Relaxed structures: P63/mmc C(0001) on P2/c ScNbO4(010)

14 cells of C(0001) on 3 of ScNbO4(010), with [11-20] along [100]; the film is strained by +4.1% and −3.4% in the plane and +0.2% along its normal. The learned potential PET-MAD placed the film on the substrate, for up to three pairs of terminations. DFT then relaxed up to 6 Å on each side of the interface, with the rest of the substrate held and the rest of the film rigid, and the same atoms of each slab alone.

The interface (C112Nb24O96Sc24), relaxed in r2SCAN+rVV10:
256
Lattice="4.8177 0 0 0.305 15.2636 0 0 0 48" pbc="T T F"
O 3.614 2.811 6.564
O 1.344 4.837 6.563
O 3.716 7.899 6.564
O 1.446 9.924 6.563
O 3.817 12.987 6.564
O 1.547 15.012 6.563
Sc 4.837 1.281 7.217
Sc 4.939 6.369 7.217
Sc 5.041 11.457 7.217
Nb 2.477 3.823 7.625
Nb 2.579 8.911 7.625
Nb 2.681 13.999 7.625
O 3.496 0.254 8.2
O 1.362 2.305 8.204
O 3.597 5.342 8.2
O 1.464 7.393 8.204
O 3.699 10.43 8.2
O 1.565 12.48 8.204
O 3.542 2.808 9.337
O 1.423 4.832 9.337
O 3.644 7.896 9.337
O 1.524 9.92 9.337
O 3.745 12.984 9.337
O 1.626 15.008 9.337
Nb 2.436 1.275 9.844
Nb 2.538 6.363 9.844
Nb 2.639 11.451 9.844
Sc 0.078 3.816 10.532
Sc 0.18 8.904 10.532
Sc 0.281 13.991 10.532
O 3.683 0.456 10.973
O 1.183 2.088 10.973
O 3.785 5.544 10.973
O 1.284 7.176 10.973
O 3.887 10.631 10.973
O 1.386 12.264 10.973
O 3.739 3.017 12.225
O 1.231 4.614 12.225
O 3.841 8.105 12.225
O 1.333 9.702 12.225
O 3.942 13.193 12.225
O 1.435 14.79 12.225
Sc 0.025 1.272 12.62
Sc 0.127 6.36 12.62
Sc 0.229 11.448 12.62
Nb 2.485 3.816 13.376
Nb 2.587 8.904 13.376
Nb 2.688 13.992 13.376
O 3.47 0.313 13.823
O 1.399 2.231 13.823
O 3.571 5.401 13.823
O 1.5 7.319 13.823
O 3.673 10.489 13.823
O 1.602 12.407 13.823
O 3.521 2.857 15.015
O 1.45 4.775 15.015
O 3.622 7.944 15.015
O 1.551 9.863 15.015
O 3.724 13.032 15.015
O 1.653 14.951 15.015
Nb 2.434 1.272 15.462
Nb 2.536 6.36 15.462
Nb 2.638 11.448 15.462
Sc 0.076 3.816 16.218
Sc 0.178 8.904 16.218
Sc 0.28 13.992 16.218
O 3.688 0.473 16.613
O 1.181 2.071 16.613
O 3.79 5.561 16.613
O 1.282 7.158 16.613
O 3.891 10.649 16.613
O 1.384 12.246 16.613
O 3.739 3.017 17.898
O 1.231 4.614 17.898
O 3.841 8.105 17.898
O 1.333 9.702 17.898
O 3.942 13.193 17.898
O 1.435 14.79 17.898
Sc 0.025 1.272 18.293
Sc 0.127 6.36 18.293
Sc 0.229 11.448 18.293
Nb 2.485 3.816 19.049
Nb 2.587 8.904 19.049
Nb 2.688 13.992 19.049
O 3.47 0.313 19.496
O 1.399 2.231 19.496
O 3.571 5.401 19.496
O 1.5 7.319 19.496
O 3.673 10.489 19.496
O 1.602 12.407 19.496
O 3.521 2.857 20.687
O 1.45 4.775 20.687
O 3.622 7.944 20.687
O 1.551 9.863 20.687
O 3.724 13.032 20.687
O 1.653 14.951 20.687
Nb 2.434 1.272 21.134
Nb 2.536 6.36 21.134
Nb 2.638 11.448 21.134
Sc 0.076 3.816 21.89
Sc 0.178 8.904 21.89
Sc 0.28 13.992 21.89
O 3.688 0.473 22.285
O 1.181 2.071 22.285
O 3.79 5.561 22.285
O 1.282 7.158 22.285
O 3.891 10.649 22.285
O 1.384 12.246 22.285
O 3.74 3.007 23.558
O 1.234 4.624 23.559
O 3.842 8.096 23.56
O 1.332 9.711 23.56
O 3.941 13.183 23.559
O 1.434 14.8 23.558
Sc 0.025 1.272 23.98
Sc 0.129 6.36 23.979
Sc 5.044 11.447 23.979
Nb 2.487 3.816 24.693
Nb 2.587 8.903 24.693
Nb 2.687 13.991 24.693
O 3.479 0.283 25.171
O 1.391 2.261 25.17
O 3.587 5.369 25.172
O 1.496 7.345 25.17
O 3.677 10.463 25.171
O 1.586 12.439 25.172
O 3.558 2.815 26.341
O 1.421 4.816 26.341
O 3.661 7.909 26.344
O 1.511 9.899 26.344
O 3.752 12.992 26.342
O 1.617 14.993 26.341
Nb 2.434 1.272 26.879
Nb 2.539 6.363 26.878
Nb 2.632 11.445 26.878
Sc 0.078 3.82 27.366
Sc 4.995 8.905 27.385
Sc 5.094 13.99 27.364
O 3.572 0.281 27.956
O 1.297 2.264 27.956
O 3.684 5.381 27.955
O 1.4 7.346 27.958
O 3.771 10.461 27.959
O 1.489 12.429 27.954
C 1.209 0.539 30.924
C 3.613 0.538 30.93
C 1.111 1.983 30.936
C 3.514 1.981 30.932
C 2.282 2.718 30.934
C 4.691 2.713 30.922
C 2.187 4.163 30.919
C 4.594 4.161 30.904
C 0.952 4.899 30.896
C 3.359 4.896 30.916
C 0.851 6.345 30.895
C 3.258 6.339 30.902
C 2.027 7.077 30.898
C 4.431 7.076 30.884
C 1.931 8.522 30.885
C 4.334 8.524 30.865
C 0.697 9.261 30.868
C 3.099 9.262 30.886
C 0.597 10.709 30.884
C 3.001 10.708 30.9
C 1.77 11.447 30.901
C 4.177 11.44 30.893
C 1.671 12.891 30.916
C 4.078 12.884 30.898
C 0.434 13.624 30.911
C 2.845 13.622 30.918
C 0.336 15.072 30.922
C 2.748 15.068 30.929
C 2.259 1.162 34.304
C 4.667 1.159 34.302
C 1.023 1.898 34.301
C 3.433 1.897 34.303
C 0.927 3.344 34.299
C 3.334 3.343 34.301
C 2.1 4.079 34.296
C 4.51 4.079 34.297
C 2 5.524 34.294
C 4.408 5.523 34.296
C 0.764 6.257 34.294
C 3.175 6.259 34.294
C 0.668 7.703 34.288
C 3.074 7.703 34.286
C 1.841 8.438 34.289
C 4.249 8.436 34.289
C 1.744 9.882 34.29
C 4.151 9.882 34.287
C 0.509 10.616 34.292
C 2.918 10.619 34.291
C 0.413 12.062 34.292
C 2.818 12.064 34.294
C 1.585 12.801 34.297
C 3.995 12.796 34.294
C 1.488 14.245 34.302
C 3.897 14.243 34.302
C 2.663 14.98 34.304
C 5.071 14.978 34.302
C 1.169 0.52 37.655
C 3.577 0.52 37.655
C 1.072 1.965 37.655
C 3.481 1.965 37.655
C 2.245 2.7 37.655
C 4.654 2.7 37.655
C 2.148 4.146 37.655
C 4.557 4.146 37.655
C 0.912 4.881 37.655
C 3.321 4.881 37.655
C 0.815 6.326 37.655
C 3.224 6.326 37.655
C 1.988 7.061 37.655
C 4.396 7.061 37.655
C 1.891 8.507 37.655
C 4.3 8.507 37.655
C 0.655 9.242 37.655
C 3.064 9.242 37.655
C 0.558 10.687 37.655
C 2.967 10.687 37.655
C 1.731 11.422 37.655
C 4.139 11.422 37.655
C 1.634 12.868 37.655
C 4.043 12.868 37.655
C 0.398 13.603 37.655
C 2.807 13.603 37.655
C 0.301 15.048 37.655
C 2.71 15.048 37.655
C 2.153 1.126 41.219
C 4.562 1.126 41.219
C 0.916 1.861 41.218
C 3.325 1.861 41.218
C 0.82 3.306 41.219
C 3.229 3.306 41.219
C 1.992 4.041 41.218
C 4.401 4.041 41.218
C 1.896 5.487 41.219
C 4.305 5.487 41.219
C 0.659 6.222 41.218
C 3.068 6.222 41.218
C 0.563 7.667 41.219
C 2.972 7.667 41.219
C 1.735 8.402 41.218
C 4.144 8.402 41.218
C 1.639 9.848 41.219
C 4.048 9.848 41.219
C 0.403 10.583 41.218
C 2.811 10.583 41.218
C 0.306 12.028 41.219
C 2.715 12.028 41.219
C 1.479 12.764 41.218
C 3.887 12.764 41.218
C 1.382 14.209 41.219
C 3.791 14.209 41.219
C 2.554 14.944 41.218
C 4.963 14.944 41.218
